Relaxed point defects in In2SbAs (P-4m2)

Each is one defect in a periodic cell, named by the atoms that it adds and removes. Nearby atoms may have rearranged, and its site needn't be the most stable one. Unless it was free, the lattice is the bulk crystal's, which may come from another functional.

One interstitial H atom (As12HIn24Sb12, charge +1), loosely relaxed in r2SCAN+rVV10:
49
Lattice="-4.4563 -8.9126 -6.3086 4.4563 -8.9126 6.3086 -8.9126 4.4563 6.3086" pbc="T T T"
H -3.029 -6.673 -3.976
As -6.819 -6.685 -3.089
In -2.243 -13.359 -1.715
In -6.687 -8.959 -1.679
In -6.697 -4.413 -1.681
In -2.2 -8.995 -1.617
In -2.206 -4.36 -1.612
Sb -8.904 -8.911 0.013
Sb -4.459 -8.903 -0.002
Sb -8.914 -4.456 0.011
Sb -4.468 -4.465 -0.001
In -0.557 -15.591 1.36
In -4.468 -11.142 1.659
In -0.031 -11.127 1.722
In -8.879 -6.686 1.686
In -4.447 -6.684 1.691
In -0.004 -6.682 1.691
In -8.752 -2.224 1.656
In -4.42 -2.231 1.668
In 0.01 -2.234 1.725
As -6.693 -11.136 3.127
As 2.214 -11.137 3.14
As -11.114 -6.681 3.141
As -2.26 -11.122 3.156
As -6.667 -6.692 3.167
As -2.224 -6.684 3.154
As 2.224 -6.684 3.155
As -6.599 -2.226 3.184
As -2.216 -2.248 3.156
As -10.827 -2.22 3.349
In -6.664 -13.326 4.61
In -6.65 -8.938 4.603
In -2.232 -8.899 4.624
In 2.2 -8.918 4.595
In -6.658 -4.466 4.625
In -2.223 -4.469 4.627
In -6.666 0.01 4.631
Sb -4.451 -8.906 6.319
Sb -0.004 -8.911 6.311
Sb -8.906 -8.839 6.268
Sb -8.87 -4.462 6.335
Sb -4.445 -4.458 6.314
Sb 0.006 -4.463 6.306
Sb -8.875 0.013 6.341
Sb -8.918 4.393 6.27
In -4.47 -6.677 7.99
In -0.1 -6.685 7.988
In -4.476 -2.231 7.984
As -2.277 -6.669 9.494

One interstitial H atom (As12HIn24Sb12, charge -1), relaxed in r2SCAN+rVV10:
49
Lattice="-4.4563 -8.9126 -6.3086 4.4563 -8.9126 6.3086 -8.9126 4.4563 6.3086" pbc="T T T"
In -4.397 -6.86 -4.54
H -4.154 -8.882 -3.175
As -6.668 -6.672 -3.149
In -2.615 -8.907 -1.985
In -2.155 -13.445 -1.699
In -6.609 -8.901 -1.69
In -6.653 -4.445 -1.68
In -2.175 -4.388 -1.695
Sb -0.233 -8.913 -0.165
Sb 0.022 -13.479 0.045
Sb -4.405 -13.351 -0.013
Sb -8.893 -4.46 -0.001
Sb -4.414 -4.461 0
Sb 0.015 -4.371 0.03
Sb -4.466 -8.881 0.112
In 0.013 -11.118 1.542
In 0.022 -6.717 1.548
In -4.399 -11.145 1.711
In -8.836 -6.718 1.66
In -8.834 -2.205 1.655
In -4.421 -2.229 1.681
In -4.404 -6.647 1.753
In 0.066 -2.107 1.753
As -6.648 -11.147 3.143
As -2.153 -11.142 3.145
As -11.039 -6.794 3.135
As -2.141 -6.659 3.149
As -11.038 -2.118 3.127
As -6.651 -6.675 3.188
As -6.642 -2.227 3.161
As -2.197 -2.217 3.16
In 2.242 -8.92 4.526
In -6.653 -13.383 4.588
In -6.694 -8.922 4.632
In -2.168 -8.899 4.592
In -2.196 -4.443 4.627
In -6.695 0.008 4.626
In -6.776 -4.446 4.67
Sb -4.409 -8.909 6.26
Sb 0.058 -8.918 6.289
Sb -4.464 -4.458 6.273
Sb -4.425 -0.008 6.265
In -4.424 -6.685 7.957
In 0.04 -6.681 7.962
In -4.412 -2.23 7.958
As -6.685 -6.676 9.379
As -2.192 -6.696 9.426
As -6.675 -2.248 9.382
Sb -4.454 -4.48 12.517

One interstitial H atom (As12HIn24Sb12, atomic moments summing to 0.5 μB), relaxed in r2SCAN+rVV10:
49
Lattice="-4.4563 -8.9126 -6.3086 4.4563 -8.9126 6.3086 -8.9126 4.4563 6.3086" pbc="T T T"
In -4.392 -7.095 -4.354
H -4.195 -8.653 -3.214
As -6.723 -6.634 -3.138
In -2.462 -8.854 -1.889
In -2.181 -13.409 -1.69
In -6.647 -8.869 -1.695
In -6.67 -4.412 -1.675
In -2.198 -4.376 -1.699
Sb -0.146 -9.012 -0.127
Sb -4.43 -13.339 -0.027
Sb -8.888 -8.906 -0.015
Sb -4.425 -4.465 -0.008
Sb -8.897 -4.434 0.01
Sb 0.003 -13.62 0.073
Sb -4.47 -8.881 0.054
In 0.014 -11.236 1.617
In 0.005 -6.78 1.603
In -8.779 -2.175 1.65
In -4.407 -11.134 1.686
In -8.86 -6.688 1.668
In -4.437 -6.668 1.724
In 0.059 -2.262 1.68
In -4.39 -2.231 1.658
As -6.652 -11.117 3.129
As -2.181 -11.121 3.146
As -11.084 -6.731 3.129
As -2.178 -6.644 3.135
As -2.172 -2.187 3.134
As -10.97 -2.097 3.126
As -6.672 -6.674 3.186
As -6.6 -2.212 3.152
In 2.205 -8.893 4.532
In -6.626 -13.342 4.571
In -6.713 -8.92 4.647
In -2.181 -8.871 4.584
In -6.727 -4.433 4.644
In -2.201 -4.409 4.6
In -6.648 0.029 4.601
Sb -4.416 -8.891 6.254
Sb 0.033 -8.909 6.29
Sb -4.449 -4.447 6.274
Sb -8.885 -0.037 6.271
In 0.018 -6.667 7.946
In -4.417 -6.677 7.954
In -4.423 -2.228 7.962
As -6.668 -6.665 9.39
As -2.198 -6.67 9.428
As -6.68 -2.222 9.388
Sb -4.451 -4.564 12.473

One interstitial Ag atom (AgAs24In48Sb24, charge +1), relaxed in r2SCAN+rVV10:
97
Lattice="0 8.9126 -12.6172 8.9126 13.3689 0 8.9126 -13.3689 0" pbc="T T T"
Sb 13.369 4.455 -12.616
Sb 8.935 8.912 -12.595
Sb 13.349 8.913 -12.595
Sb 8.92 13.371 -12.614
Sb 13.367 13.372 -12.614
Ag 2.233 8.906 -11.028
In 8.872 -2.197 -10.935
In 4.46 2.225 -10.933
In 8.905 2.232 -10.937
In 13.373 2.236 -10.934
In 4.501 6.65 -10.934
In 8.916 6.671 -10.934
In 13.358 6.673 -10.931
In 4.498 11.177 -10.932
In 8.919 11.153 -10.932
In 13.361 11.154 -10.931
In 8.906 15.593 -10.934
In 8.865 20.021 -10.931
As 6.684 2.229 -9.462
As 11.139 2.245 -9.478
As 11.137 6.687 -9.457
As 11.14 11.14 -9.455
As 6.683 15.598 -9.461
As 11.139 15.58 -9.475
As 6.667 -2.23 -9.447
As 11.142 -2.204 -9.422
As 2.229 6.655 -9.421
As 6.702 6.686 -9.443
As 15.576 6.688 -9.443
As 6.703 11.139 -9.446
In 6.679 0.007 -7.995
In 11.143 0.067 -7.956
In 2.23 4.389 -7.951
In 6.694 4.449 -7.991
In 11.142 4.462 -7.991
In 15.59 4.451 -7.99
In 6.708 8.915 -7.987
In 11.144 8.914 -7.99
In 15.58 8.916 -7.985
In 6.696 13.376 -7.993
In 11.144 13.365 -7.988
In 2.234 8.908 -7.896
Sb 8.882 -4.464 -6.292
Sb 4.459 -0.004 -6.307
Sb 8.9 -0.009 -6.305
Sb 13.387 -0.008 -6.304
Sb 4.473 4.462 -6.299
Sb 8.917 4.463 -6.307
Sb 13.367 4.465 -6.306
Sb 17.813 4.462 -6.3
Sb 4.497 8.903 -6.29
Sb 8.926 8.91 -6.298
Sb 13.363 8.912 -6.297
Sb 8.918 13.364 -6.307
In 8.907 -6.69 -4.612
In 4.447 -2.226 -4.629
In 8.919 -2.23 -4.626
In 13.36 -2.229 -4.624
In 4.447 2.22 -4.63
In 8.923 2.236 -4.64
In 13.352 2.237 -4.639
In 4.46 6.679 -4.609
In 8.913 6.684 -4.623
In 13.365 6.687 -4.621
In 8.919 11.142 -4.63
In 8.92 15.588 -4.632
As 11.14 -6.68 -3.152
As 6.683 -2.25 -3.168
As 11.138 2.234 -3.153
As 6.688 2.254 -3.176
As 15.591 2.253 -3.178
As 11.139 6.681 -3.153
As 6.685 11.12 -3.168
As 6.679 -6.687 -3.148
As 11.14 -2.231 -3.15
As 2.227 2.234 -3.144
As 6.69 6.683 -3.146
As 11.14 11.132 -3.145
In 6.802 0.004 -1.77
In 15.48 0.005 -1.77
In 6.691 -4.463 -1.679
In 11.143 -4.457 -1.682
In 2.232 -0.004 -1.697
In 11.142 0.003 -1.697
In 2.231 4.465 -1.688
In 6.696 4.462 -1.677
In 11.143 4.46 -1.683
In 15.59 4.462 -1.678
In 6.683 8.907 -1.677
In 11.142 8.904 -1.688
Sb 8.921 -8.904 -0.007
Sb 4.452 -4.469 -0.007
Sb 8.917 -4.46 0
Sb 4.559 0 -0.043
Sb 17.728 -0.001 -0.047
Sb 4.454 4.468 -0.006
Sb 8.922 8.901 -0.004

One interstitial Na atom (As24In48NaSb24, charge +1), relaxed in r2SCAN+rVV10:
97
Lattice="0 8.9126 -12.6172 8.9126 13.3689 0 8.9126 -13.3689 0" pbc="T T T"
Sb 4.47 8.899 -12.615
Sb 8.913 8.902 -12.613
Sb 13.365 8.9 -12.613
Sb 8.916 13.374 -12.616
Sb 13.37 13.374 -12.613
In 8.942 11.14 -10.956
In 13.327 11.139 -10.955
In 8.737 -2.224 -10.852
In 4.446 2.232 -10.933
In 8.909 2.242 -10.925
In 13.366 2.237 -10.932
In 4.447 6.666 -10.931
In 8.91 6.675 -10.936
In 13.362 6.671 -10.938
In 8.915 15.598 -10.935
In 8.912 20.035 -10.932
In 4.619 11.141 -10.845
As 11.135 -2.223 -9.513
As 6.674 2.23 -9.467
As 11.139 2.226 -9.466
As 2.223 6.681 -9.461
As 6.68 6.673 -9.47
As 11.137 6.674 -9.466
As 15.594 6.672 -9.472
As 6.688 15.596 -9.47
As 11.137 15.597 -9.458
As 6.576 -2.222 -9.386
As 6.784 11.147 -9.384
As 11.135 11.137 -9.449
In 6.669 0.039 -7.957
In 11.141 -0.004 -8.013
In 11.144 4.45 -7.996
In 15.599 4.449 -7.995
In 2.228 4.457 -7.993
In 6.681 4.452 -7.992
In 2.227 8.922 -8.022
In 6.697 8.876 -7.978
In 11.141 8.897 -8
In 15.583 8.875 -7.98
In 6.699 13.408 -7.956
In 11.14 13.374 -7.991
Sb 8.915 -4.434 -6.331
Sb 4.436 0.011 -6.281
Sb 8.922 -0.008 -6.319
Sb 13.36 -0.006 -6.317
Sb 0.004 4.449 -6.309
Sb 4.451 4.448 -6.306
Sb 8.913 4.445 -6.318
Sb 13.372 4.446 -6.315
Sb 4.453 8.935 -6.332
Sb 8.921 8.882 -6.303
Sb 13.361 8.88 -6.303
Sb 8.932 13.38 -6.282
In 8.876 -6.67 -4.669
In 4.483 -2.246 -4.652
In 4.484 6.699 -4.668
In 8.875 11.123 -4.653
In 8.905 -2.221 -4.63
In 13.366 -2.221 -4.631
In 4.444 2.239 -4.603
In 8.916 2.222 -4.639
In 13.359 2.224 -4.636
In 8.913 6.657 -4.623
In 13.362 6.657 -4.621
In 8.914 15.609 -4.606
As 6.681 -6.684 -3.157
As 11.137 -6.582 -3.234
As 6.683 -2.232 -3.15
As 11.136 -2.211 -3.164
As 6.691 2.226 -3.164
As 11.137 2.223 -3.159
As 15.586 2.227 -3.161
As 6.682 6.683 -3.158
As 11.137 6.654 -3.151
As 11.135 11.034 -3.22
As 6.676 11.137 -3.151
As 2.221 2.234 -3.104
In 11.141 -8.742 -1.769
In 2.226 -0.163 -1.772
In 6.685 -4.459 -1.688
In 11.141 -4.411 -1.676
In 6.698 0.004 -1.697
In 11.139 0.006 -1.69
In 15.579 0.003 -1.698
In 11.143 4.438 -1.685
In 6.703 4.452 -1.702
In 15.582 4.454 -1.699
In 6.685 8.908 -1.691
In 11.141 8.858 -1.669
Sb 8.898 -8.901 -0.001
Sb 4.461 -4.46 -0.004
Sb 8.91 -4.462 -0.004
Sb 13.374 -4.464 -0.008
Sb 17.809 -0.011 0
Na 2.229 2.226 0.001
Sb 4.472 4.464 -0.002
Sb 8.908 8.907 -0.005

One interstitial Li atom (As24In48LiSb24, charge +1), relaxed in r2SCAN+rVV10:
97
Lattice="0 8.9126 -12.6172 8.9126 13.3689 0 8.9126 -13.3689 0" pbc="T T T"
Sb 8.913 4.453 -12.614
Sb 13.364 4.453 -12.614
Sb 8.919 8.913 -12.599
Sb 13.356 8.912 -12.6
Sb 8.917 13.369 -12.61
Sb 13.361 13.367 -12.612
Li 2.217 8.907 -10.958
In 8.853 -2.196 -10.936
In 4.452 2.22 -10.931
In 8.9 2.233 -10.933
In 13.366 2.233 -10.933
In 4.499 6.647 -10.934
In 8.912 6.675 -10.934
In 13.35 6.675 -10.934
In 8.915 11.149 -10.931
In 13.35 11.148 -10.932
In 4.497 11.173 -10.929
In 8.901 15.591 -10.931
In 8.848 20.021 -10.937
As 11.132 -2.255 -9.456
As 6.677 2.228 -9.46
As 11.134 2.222 -9.473
As 2.219 6.711 -9.458
As 11.132 6.68 -9.453
As 11.133 11.145 -9.451
As 6.677 15.596 -9.46
As 11.134 15.602 -9.47
As 6.656 -2.228 -9.446
As 6.697 6.682 -9.442
As 15.567 6.684 -9.444
As 6.698 11.142 -9.444
In 6.675 0.007 -7.989
In 11.137 0.012 -7.985
In 2.224 4.446 -7.983
In 6.691 4.448 -7.987
In 11.137 4.447 -7.99
In 15.586 4.448 -7.988
In 6.701 8.914 -7.987
In 11.138 8.913 -7.989
In 15.578 8.914 -7.987
In 6.691 13.377 -7.987
In 11.139 13.378 -7.989
In 11.138 -4.458 -7.869
Sb 8.904 -8.901 -6.308
Sb 8.87 -4.46 -6.278
Sb 4.452 -0.002 -6.306
Sb 8.903 -0.013 -6.31
Sb 13.373 -0.015 -6.313
Sb 4.46 4.467 -6.311
Sb 8.913 4.457 -6.302
Sb 13.364 4.457 -6.304
Sb 4.495 8.908 -6.279
Sb 8.919 8.908 -6.295
Sb 13.359 8.91 -6.296
Sb 8.915 13.366 -6.304
In 8.901 -6.694 -4.607
In 4.445 -2.225 -4.628
In 8.905 -2.221 -4.612
In 13.36 -2.221 -4.613
In 4.442 2.227 -4.637
In 8.914 2.226 -4.634
In 13.35 2.226 -4.636
In 4.454 6.674 -4.608
In 8.908 6.681 -4.621
In 13.358 6.681 -4.622
In 8.911 11.143 -4.628
In 8.914 15.595 -4.636
As 6.67 -2.237 -3.151
As 6.675 2.241 -3.168
As 11.133 2.229 -3.151
As 15.591 2.242 -3.172
As 6.685 11.131 -3.154
As 6.671 -6.688 -3.146
As 11.135 -6.685 -3.147
As 11.134 -2.23 -3.145
As 2.223 2.234 -3.149
As 6.684 6.678 -3.145
As 11.134 6.682 -3.148
As 11.135 11.134 -3.148
In 6.688 -4.462 -1.679
In 11.138 -4.457 -1.68
In 2.228 -0.001 -1.704
In 6.743 0.006 -1.725
In 11.136 0.003 -1.688
In 15.528 0.006 -1.731
In 2.227 4.458 -1.681
In 6.694 4.456 -1.676
In 11.138 4.456 -1.683
In 15.582 4.457 -1.68
In 6.675 8.907 -1.68
In 11.138 8.908 -1.685
Sb 8.91 -8.903 -0.005
Sb 4.451 -4.472 -0.002
Sb 4.499 -0.001 -0.013
Sb 17.775 0 -0.021
Sb 4.454 4.463 0
Sb 8.913 8.9 -0.002

One interstitial F atom (As24FIn48Sb24, charge -1), relaxed in r2SCAN+rVV10:
97
Lattice="0 8.9126 -12.6172 8.9126 13.3689 0 8.9126 -13.3689 0" pbc="T T T"
Sb 8.917 -0.079 -12.559
Sb 8.918 4.454 -12.614
Sb 4.438 8.917 -12.602
Sb 13.392 8.915 -12.607
Sb 8.919 17.921 -12.563
In 8.912 2.201 -10.96
In 8.912 15.638 -10.966
In 8.916 -2.38 -10.853
In 4.455 2.233 -10.935
In 13.367 2.234 -10.933
In 4.479 6.668 -10.938
In 8.913 6.685 -10.933
In 13.347 6.668 -10.941
In 8.91 11.148 -10.937
In 4.47 11.159 -10.93
In 13.349 11.156 -10.934
In 8.915 20.222 -10.841
F 8.921 -4.471 -9.464
As 6.646 -2.181 -9.464
As 11.179 -2.172 -9.457
As 6.689 2.246 -9.468
As 11.135 2.25 -9.464
As 2.275 6.636 -9.463
As 15.552 6.635 -9.466
As 6.696 6.698 -9.457
As 11.133 6.701 -9.459
As 6.692 11.133 -9.455
As 11.13 11.133 -9.457
As 6.69 15.586 -9.468
As 11.135 15.586 -9.468
In 6.861 -4.459 -8.097
In 10.968 -4.455 -8.096
In 6.671 0.025 -7.993
In 11.159 0.034 -7.985
In 2.249 4.436 -7.989
In 15.586 4.436 -7.99
In 6.689 4.469 -7.997
In 11.146 4.475 -7.997
In 6.655 8.915 -7.96
In 11.179 8.917 -7.961
In 6.686 13.365 -7.996
In 11.146 13.364 -7.997
Sb 4.358 8.905 -6.372
Sb 13.475 8.906 -6.371
Sb 4.454 0.002 -6.295
Sb 8.912 -0.005 -6.312
Sb 13.38 0.003 -6.291
Sb 0.005 4.461 -6.315
Sb 4.472 4.466 -6.297
Sb 8.918 4.461 -6.306
Sb 13.363 4.467 -6.297
Sb 8.917 8.917 -6.316
Sb 8.917 13.367 -6.307
Sb 8.914 -4.458 -6.199
In 4.464 -2.27 -4.663
In 13.36 -2.271 -4.661
In 8.911 -6.709 -4.587
In 8.908 -2.207 -4.586
In 4.462 2.239 -4.623
In 8.909 2.224 -4.632
In 13.361 2.241 -4.621
In 4.455 6.723 -4.642
In 8.911 6.696 -4.63
In 13.368 6.725 -4.641
In 8.912 11.137 -4.625
In 8.911 15.603 -4.633
As 2.233 2.245 -3.161
As 15.592 2.246 -3.161
As 6.685 6.704 -3.161
As 11.139 6.704 -3.161
As 6.669 11.122 -3.174
As 11.158 11.122 -3.177
As 6.672 -6.701 -3.14
As 11.151 -6.702 -3.141
As 6.666 -2.213 -3.14
As 11.154 -2.215 -3.144
As 6.687 2.235 -3.145
As 11.134 2.234 -3.148
In 6.693 -4.46 -1.693
In 11.141 -4.46 -1.694
In 2.25 -0.007 -1.736
In 6.668 0.011 -1.666
In 11.161 0.008 -1.671
In 15.585 -0.005 -1.732
In 2.205 4.454 -1.652
In 6.689 4.48 -1.693
In 11.142 4.479 -1.696
In 15.627 4.454 -1.652
In 6.726 8.918 -1.666
In 11.111 8.918 -1.667
Sb 8.919 13.369 -0.106
Sb 4.46 -4.462 -0.014
Sb 13.375 -4.463 -0.014
Sb 8.916 0.002 0
Sb 4.466 4.464 -0.003
Sb 8.917 4.47 -0.001
Sb 13.365 4.462 -0.005

One interstitial F atom (As24FIn48Sb24, atomic moments summing to 0.6 μB), relaxed in r2SCAN+rVV10:
97
Lattice="0 8.9126 -12.6172 8.9126 13.3689 0 8.9126 -13.3689 0" pbc="T T T"
Sb 8.914 -0.089 -12.559
Sb 8.915 4.449 -12.616
Sb 4.438 8.919 -12.61
Sb 13.388 8.916 -12.612
Sb 8.915 17.927 -12.562
In 8.91 2.196 -10.95
In 8.91 15.644 -10.952
In 4.453 2.234 -10.931
In 13.365 2.235 -10.929
In 4.477 6.673 -10.94
In 8.911 6.685 -10.931
In 13.346 6.672 -10.939
In 4.468 11.159 -10.928
In 8.907 11.15 -10.931
In 13.345 11.155 -10.932
In 8.911 -2.394 -10.834
In 8.913 20.235 -10.822
F 8.92 -4.466 -9.467
As 6.64 -2.181 -9.462
As 11.178 -2.171 -9.457
As 6.687 2.245 -9.468
As 11.134 2.249 -9.465
As 2.276 6.638 -9.463
As 15.549 6.638 -9.464
As 6.693 6.698 -9.462
As 11.132 6.7 -9.463
As 6.688 11.137 -9.457
As 11.128 11.135 -9.459
As 6.686 15.591 -9.467
As 11.135 15.589 -9.467
In 6.854 -4.457 -8.089
In 10.967 -4.452 -8.092
In 6.67 0.027 -7.989
In 11.155 0.036 -7.981
In 2.247 4.439 -7.986
In 15.583 4.438 -7.984
In 6.687 4.471 -7.997
In 11.142 4.476 -7.996
In 6.649 8.917 -7.965
In 11.176 8.918 -7.965
In 6.683 13.367 -7.994
In 11.144 13.366 -7.996
Sb 4.356 8.906 -6.374
Sb 13.469 8.904 -6.372
Sb 4.452 0.002 -6.298
Sb 8.911 -0.003 -6.312
Sb 13.377 0.004 -6.295
Sb 0.004 4.461 -6.318
Sb 4.471 4.467 -6.299
Sb 8.915 4.462 -6.307
Sb 13.359 4.465 -6.298
Sb 8.913 8.916 -6.325
Sb 8.914 13.368 -6.31
Sb 8.913 -4.457 -6.2
In 4.463 -2.268 -4.659
In 13.354 -2.268 -4.657
In 8.909 -6.712 -4.581
In 8.904 -2.202 -4.579
In 4.461 2.24 -4.621
In 8.907 2.229 -4.625
In 13.357 2.24 -4.617
In 4.452 6.724 -4.634
In 8.909 6.701 -4.626
In 13.366 6.724 -4.633
In 8.909 11.137 -4.624
In 8.91 15.603 -4.628
As 2.233 2.246 -3.166
As 15.589 2.248 -3.166
As 6.683 6.706 -3.16
As 11.136 6.704 -3.159
As 6.665 11.125 -3.179
As 11.155 11.123 -3.181
As 6.672 -6.702 -3.138
As 11.148 -6.703 -3.139
As 6.664 -2.213 -3.14
As 11.15 -2.216 -3.144
As 6.686 2.238 -3.147
As 11.132 2.235 -3.148
In 6.691 -4.459 -1.691
In 11.138 -4.46 -1.691
In 2.251 -0.004 -1.738
In 6.668 0.014 -1.669
In 11.156 0.01 -1.671
In 15.578 -0.002 -1.736
In 6.688 4.481 -1.691
In 11.138 4.479 -1.692
In 6.721 8.924 -1.664
In 11.108 8.923 -1.664
In 2.203 4.45 -1.649
In 15.623 4.451 -1.65
Sb 8.916 13.368 -0.114
Sb 4.458 -4.461 -0.015
Sb 13.372 -4.462 -0.016
Sb 8.914 0.003 -0.003
Sb 4.464 4.463 -0.005
Sb 8.914 4.475 0.001
Sb 13.363 4.462 -0.007

One interstitial N atom (As12In24NSb12, charge -3), loosely relaxed in r2SCAN+rVV10:
49
Lattice="-4.4563 -8.9126 -6.3086 4.4563 -8.9126 6.3086 -8.9126 4.4563 6.3086" pbc="T T T"
In -4.442 -7.064 -4.365
N -4.423 -8.918 -3.165
As -6.819 -6.588 -3.165
In -6.274 -8.95 -1.959
In -2.602 -8.889 -1.927
In -2.134 -13.425 -1.659
In -6.746 -4.458 -1.642
In -2.125 -4.341 -1.597
Sb -8.668 -8.934 -0.183
Sb -0.255 -8.89 -0.088
Sb -4.456 -13.302 -0.033
Sb -4.462 -4.518 -0.009
Sb 0 -13.589 0.144
Sb -8.971 -4.458 0.059
Sb 0.069 -4.214 0.13
Sb -4.463 -8.89 0.22
In -0.045 -11.17 1.547
In -0.015 -6.619 1.548
In -8.84 -6.803 1.628
In -4.508 -2.288 1.666
In -8.915 -2.183 1.708
In -4.436 -11.141 1.773
In -4.425 -6.657 1.824
In 0.041 -1.838 1.922
As 2.147 -11.137 3.094
As -2.323 -2.377 3.118
As -2.182 -11.167 3.189
As -6.698 -11.146 3.154
As -10.978 -6.805 3.168
As -6.685 -6.666 3.219
As -2.148 -6.68 3.19
As -6.699 -2.227 3.184
As -11.049 -2.037 3.214
In -6.673 -13.412 4.538
In 2.217 -8.887 4.469
In -2.171 -8.922 4.61
In -6.757 -8.921 4.67
In -2.285 -4.481 4.661
In -6.823 -4.442 4.699
In -6.643 -0.014 4.709
Sb -4.433 -8.912 6.261
Sb 0.062 -8.934 6.297
Sb -4.528 -4.467 6.335
In -0.042 -6.644 7.92
In -4.45 -2.157 7.926
In -4.502 -6.708 8.003
As -2.236 -6.749 9.417
As -6.716 -2.196 9.369
Sb -4.474 -4.439 12.395

One interstitial N atom (As12In24NSb12, charge -1), loosely relaxed in r2SCAN+rVV10:
49
Lattice="-4.4563 -8.9126 -6.3086 4.4563 -8.9126 6.3086 -8.9126 4.4563 6.3086" pbc="T T T"
In -4.767 -7.104 -4.496
N -3.046 -7.509 -3.29
As -6.92 -6.732 -3.063
In -2.458 -8.913 -1.841
In -2.152 -4.326 -1.827
In -6.706 -4.455 -1.657
In -2.144 -13.392 -1.626
In -6.744 -8.965 -1.631
Sb -0.141 -8.951 -0.18
Sb -4.379 -4.554 -0.098
Sb -0.091 -0.174 -0.104
Sb -4.511 -9 0.049
Sb 0.011 -13.645 0.146
Sb -8.936 -8.929 0.073
Sb -8.89 -4.414 0.089
In -0.083 -11.218 1.539
In -0.014 -6.772 1.584
In -4.281 -2.329 1.598
In -4.513 -11.232 1.705
In -8.861 -6.682 1.724
In -4.464 -6.737 1.671
In 0.108 -2.341 1.663
In -8.584 -2.168 1.766
As -10.998 -1.56 2.501
As 2.129 -11.006 3.045
As -2.251 -11.17 3.121
As -2.205 -6.677 3.092
As 2.171 -6.634 3.115
As -2.12 -2.242 3.136
As -6.707 -11.18 3.204
As -11.091 -6.761 3.179
As -6.65 -6.753 3.218
As -6.402 -2.274 3.2
In -2.195 -8.904 4.535
In 2.164 -8.847 4.526
In -6.672 -4.503 4.649
In -2.2 -4.465 4.595
In -6.663 -0.034 4.64
In -6.672 -13.377 4.696
In -6.674 -8.988 4.737
Sb -0.006 -8.969 6.282
Sb -4.338 -8.913 6.278
Sb -4.425 -4.467 6.309
Sb 0.008 -4.527 6.303
Sb -8.934 -0.061 6.263
In -0.145 -6.758 7.977
In -4.5 -6.695 7.982
In -4.475 -2.265 8.029
As -2.299 -6.701 9.509

One interstitial N atom (As12In24NSb12, charge +1), loosely relaxed in r2SCAN+rVV10:
49
Lattice="-4.4563 -8.9126 -6.3086 4.4563 -8.9126 6.3086 -8.9126 4.4563 6.3086" pbc="T T T"
As -2.206 -11.203 -2.952
As -6.788 -6.647 -3.048
As -2.236 -6.644 -3.021
In -6.728 -8.913 -1.654
In -2.143 -13.45 -1.553
In -2.186 -8.892 -1.607
In -7.04 -4.412 -1.605
In -2.39 -4.454 -1.534
Sb -4.437 -13.389 0.024
Sb -4.464 -8.819 -0.023
Sb 0.025 -8.96 0.094
Sb -0.103 -4.491 0.107
Sb -4.727 -4.438 0.069
Sb -13.066 -4.482 0.315
Sb -9.26 -4.433 0.32
In -4.316 -11.073 1.559
In -4.485 -2.208 1.732
In 0.044 -11.195 1.772
In -8.946 -6.779 1.849
In -4.488 -6.663 1.754
In 0.042 -6.735 1.77
In -0.054 -15.567 1.894
In 0.063 -2.352 1.867
In -8.901 -2.139 1.859
As -6.665 -10.957 2.841
As -2.227 -11.14 3.195
As -6.694 -6.733 3.248
As -2.218 -6.673 3.185
As -2.246 -2.22 3.195
As -6.67 -2.185 3.268
In -6.679 -13.308 3.88
In -2.074 -8.898 4.636
In -6.637 -9.022 4.673
In 2.585 -8.956 4.655
In -6.709 -4.472 4.653
In -2.215 -4.449 4.652
In -6.799 0.035 4.722
N -6.714 -12.851 5.958
Sb -4.351 -9.011 6.268
Sb 0.238 -8.967 6.268
Sb -4.465 -4.497 6.306
Sb -4.523 0.071 6.297
Sb -8.816 -8.984 6.415
In -4.532 -6.781 7.904
In 0.046 -6.753 7.926
In -4.558 -2.201 7.865
As -2.251 -6.831 9.314
As -6.626 -6.738 9.54
As -6.611 -2.261 9.532

One interstitial N atom (As12In24NSb12, charge +3), loosely relaxed in r2SCAN+rVV10:
49
Lattice="-4.4563 -8.9126 -6.3086 4.4563 -8.9126 6.3086 -8.9126 4.4563 6.3086" pbc="T T T"
As -6.712 -6.714 -3.272
As -2.281 -11.097 -3.154
As -2.469 -6.671 -2.888
In -2.188 -13.367 -1.761
In -6.786 -8.884 -1.737
In -2.318 -8.993 -1.56
In -2.409 -4.375 -1.513
Sb -8.989 -4.174 -0.255
Sb -4.595 -8.891 -0.004
Sb -0.027 -8.895 0.018
Sb -0.002 -0.05 0.004
Sb -8.89 -8.727 0.105
Sb -4.71 -4.426 0.053
Sb -0.095 -4.437 0.058
In 0.026 -15.606 1.607
In -4.494 -11.164 1.553
In 0.066 -11.156 1.604
In -4.511 -6.683 1.657
In -0.046 -6.682 1.691
In -8.969 -6.397 1.727
In -4.567 -2.179 1.663
In -0.1 -2.238 1.755
In -8.96 -2.163 2.577
As -6.743 -11.15 2.993
As -2.231 -11.145 2.973
As -2.297 -6.657 3.125
As -6.715 -6.591 3.144
As 2.208 -11.21 3.167
As -2.358 -2.216 3.161
As -6.541 -2.17 3.453
In -6.888 -13.368 4.379
In -2.215 -13.362 4.362
In -6.821 -8.919 4.378
In -2.135 -8.947 4.404
In 2.246 -8.929 4.543
In -2.289 -4.447 4.605
In -6.633 -4.501 4.769
In -6.688 0.129 4.809
Sb -4.468 -9.28 6.047
Sb -0.023 -8.916 6.24
Sb 0.009 -4.46 6.198
Sb -8.867 -8.924 6.261
Sb -4.41 -4.664 6.415
N -4.532 -11.184 6.734
In -0.02 -6.665 7.885
In -4.564 -2.245 7.871
In -4.484 -7.029 8.028
As -2.219 -6.76 9.408
As -6.705 -2.236 9.43
